Relaxed point defects in ZnSiAl8In10P20 (P1)

Each is one defect in a periodic cell, named by the atoms that it adds and removes. Nearby atoms may have rearranged, and its site needn't be the most stable one. Unless it was free, the lattice is the bulk crystal's, which may come from another functional.

One P vacancy (Al16In20P39Si2Zn2, charge -4, atomic moments summing to 0.4 μB), relaxed in r2SCAN+rVV10:
79
Lattice="6.0007 4.4798 8.4193 -7.5837 10.1401 -0.0011 -7.5895 -5.6601 8.4174" pbc="T T T"
P -0.758 1.569 1.504
Al -6.045 5.017 1.711
Al -2.291 6.222 2.136
P -3.816 4.402 2.226
Zn -5.287 8.67 2.976
P -6.728 6.733 3.147
P -3.013 8.034 3.466
P -2.322 -0.868 3.804
Al -0.775 0.932 3.777
In -4.61 12.322 4.25
P -6.196 10.349 4.446
In -3.782 3.468 4.591
P -5.274 1.409 4.857
Al -10.655 4.677 5.1
Al -0.005 4.681 5.101
P -1.408 2.771 5.183
Al -6.846 6.002 5.343
P -8.383 4.178 5.58
P 2.208 4.189 5.614
In -3.092 7.292 5.896
P -4.698 5.315 6.067
In -2.277 -1.683 6.215
In 0.677 8.492 6.392
P -11.335 6.358 6.687
P -0.787 6.359 6.669
Al -6.076 9.698 6.717
P -7.47 7.761 6.815
Al -5.343 0.744 7.134
P -6.883 -1.034 7.335
P -3.834 9.239 7.354
Al -2.45 11.3 7.534
In -1.439 2.035 7.627
In -12.156 2.056 7.706
P -3.171 0.119 7.837
P -0.247 10.297 7.924
In -8.407 3.248 7.952
In 2.764 3.101 8.073
P -9.821 1.159 8.253
P 0.842 1.212 8.263
In -1.833 14.032 8.315
In -4.522 4.51 8.444
P -6.055 2.494 8.547
Si -11.382 5.689 8.884
Si -0.784 5.738 8.884
P -12.82 4.012 9.177
P -2.163 3.96 9.178
In 2.969 6.907 9.226
In -7.639 7.022 9.228
P 1.27 5.017 9.46
P -9.278 5.082 9.556
In -6.895 -2.041 9.697
In -3.905 8.302 9.717
Al -3.075 -0.674 10.064
P -5.374 6.247 10.061
P -4.421 -2.673 10.188
P -1.462 7.51 10.18
In -3.045 11.857 10.384
Al 0.717 0.57 10.536
P -8.441 8.93 10.665
In -6.099 1.74 10.981
P -7.751 -0.174 11.29
Zn -2.27 3.006 11.41
P -4.764 10.037 11.366
P -3.721 1.077 11.52
Al 1.437 4.221 11.719
Al -9.214 4.268 11.847
P -0.02 2.375 11.881
Al -5.367 5.47 12.294
P -6.958 3.702 12.38
In -1.618 6.643 12.598
P -3.205 4.685 12.858
In -8.453 7.944 13.024
P -9.892 5.891 13.428
P -6.048 7.263 13.675
Al -3.851 0.308 13.752
In -0.085 1.522 14.268
P -1.727 -0.347 14.508
Al -3.105 3.991 15.113
P -4.502 2.086 15.222

One interstitial Zn atom (Al16In20P40Si2Zn3, charge +2), loosely relaxed in r2SCAN+rVV10:
81
Lattice="6.0007 4.4798 8.4193 -7.5837 10.1401 -0.0011 -7.5895 -5.6601 8.4174" pbc="T T T"
P -0.805 1.734 1.606
Al -6.072 4.99 1.683
Al -2.315 6.221 2.122
P -3.856 4.431 2.235
In -9.065 7.429 2.553
Zn -5.276 8.652 3
P -6.716 6.73 3.125
P -3.023 8.024 3.442
Al -0.748 0.969 3.828
P -2.371 -0.758 3.939
In -4.623 12.273 4.206
P -6.198 10.326 4.423
In -3.801 3.448 4.565
P -5.293 1.422 4.868
Al -10.608 4.687 5.093
Al -0.027 4.685 5.104
P -1.421 2.796 5.169
Al -6.849 5.997 5.342
P -8.354 4.172 5.575
P 2.22 4.177 5.561
In -3.057 7.23 5.828
P -4.694 5.317 5.996
In -9.837 8.409 6.271
In 0.688 8.464 6.357
P -0.771 6.345 6.67
P -11.345 6.36 6.672
Al -6.069 9.655 6.665
P -7.467 7.749 6.818
Al -5.382 0.718 7.105
Al -2.341 10.892 7.146
P -6.889 -1.055 7.324
P -3.866 9.103 7.322
In -1.389 2.036 7.541
In -12.092 2.026 7.637
P -3.193 0.128 7.905
In 2.224 3.249 7.933
In -8.45 3.272 7.937
P -0.187 10.269 7.893
P 0.83 1.143 8.247
P -9.782 1.151 8.247
In -15.096 4.49 8.423
In -4.56 4.655 8.368
P -6.02 2.481 8.577
P -3.036 12.636 8.552
Si -11.384 5.69 8.856
Si -0.773 5.742 8.861
P -2.177 3.94 9.142
P -12.746 3.936 9.186
In -7.651 7.014 9.225
In 2.937 7.003 9.223
Zn -3.767 2.004 9.378
P -9.296 5.084 9.539
P 1.284 5.061 9.52
In -6.875 -1.948 9.697
In -3.859 8.247 9.706
Al -3.06 -0.786 10.121
P -5.389 6.262 10.067
P -4.457 -2.713 10.179
P -1.439 7.467 10.181
Al 0.722 0.56 10.543
P -8.418 8.918 10.674
In -6.222 1.734 11.075
P -7.789 -0.189 11.306
P -4.728 10.018 11.316
Zn -2.228 3.031 11.468
P -3.759 1.01 11.551
Al -9.215 4.227 11.792
Al 1.386 4.224 11.78
P -0.013 2.353 11.867
Al -5.348 5.462 12.281
P -6.971 3.733 12.391
In -1.629 6.627 12.611
P -3.207 4.671 12.848
In -8.377 7.921 13.011
P -9.878 5.903 13.299
P -6.001 7.276 13.644
Al -3.838 0.319 13.862
In -0.06 1.545 14.259
P -1.686 -0.361 14.468
Al -3.092 3.998 15.098
P -4.504 2.103 15.231

Zn in place of one Si atom (Al16In20P40SiZn3, charge -1, atomic moments summing to 0.6 μB), relaxed in r2SCAN+rVV10:
80
Lattice="6.0007 4.4798 8.4193 -7.5837 10.1401 -0.0011 -7.5895 -5.6601 8.4174" pbc="T T T"
In -3.039 2.526 0.819
P -0.772 1.77 1.607
Al -6.071 4.974 1.683
P -3.847 4.443 2.25
In -9.075 7.42 2.554
Zn -5.312 8.616 2.966
P -6.731 6.692 3.154
P -3.033 8.042 3.442
Al -0.75 0.989 3.829
P -2.352 -0.751 3.923
In -4.615 12.324 4.153
P -6.186 10.346 4.401
In -3.801 3.454 4.59
P -5.285 1.415 4.877
Al -10.628 4.716 5.08
Al -0.028 4.691 5.083
P -1.421 2.799 5.211
Al -6.865 5.967 5.389
P -8.386 4.165 5.601
P 2.21 4.181 5.587
In -3.076 7.205 5.822
P -4.706 5.296 6.067
In -2.327 -1.724 6.301
In 0.713 8.438 6.345
P -11.364 6.37 6.582
P -0.774 6.345 6.664
Al -6.104 9.643 6.654
P -7.499 7.746 6.82
Al -5.337 0.727 7.147
Al -2.357 10.883 7.13
P -6.88 -1.044 7.311
P -3.888 9.098 7.304
In -1.533 2.014 7.624
In -12.14 2.025 7.671
P -3.182 0.103 7.882
In 2.178 3.229 7.939
P -0.208 10.232 7.882
In -8.389 3.254 7.998
P 0.769 1.145 8.221
P -9.818 1.156 8.24
In -15.094 4.456 8.446
In -4.536 4.493 8.451
P -3.076 12.621 8.542
P -6.036 2.473 8.551
Zn -11.387 5.716 8.87
Si -0.796 5.705 8.859
P -12.799 3.894 9.2
P -2.165 3.947 9.179
In -7.652 6.964 9.248
P 1.29 5.074 9.519
P -9.232 5.047 9.556
In -6.82 -1.89 9.723
In -3.847 8.217 9.686
Al -3.091 -0.658 10.135
P -5.358 6.245 10.061
P -4.446 -2.574 10.214
P -1.426 7.458 10.183
Al -9.888 0.58 10.539
Al 0.703 0.557 10.529
P -8.433 8.923 10.663
In -6.061 1.768 10.991
P -7.757 -0.106 11.308
P -4.735 9.999 11.271
Zn -2.274 3.021 11.417
P -3.698 1.108 11.579
P -0.03 2.375 11.838
Al -9.155 4.225 11.756
Al 1.4 4.221 11.776
Al -5.343 5.464 12.291
P -6.932 3.704 12.396
In -1.624 6.644 12.636
P -3.193 4.687 12.858
In -8.387 7.933 13.007
P -9.877 5.894 13.283
P -6.012 7.283 13.654
Al -3.836 0.322 13.796
In -0.035 1.541 14.236
P -1.696 -0.356 14.484
Al -3.085 4 15.109
P -4.485 2.089 15.243
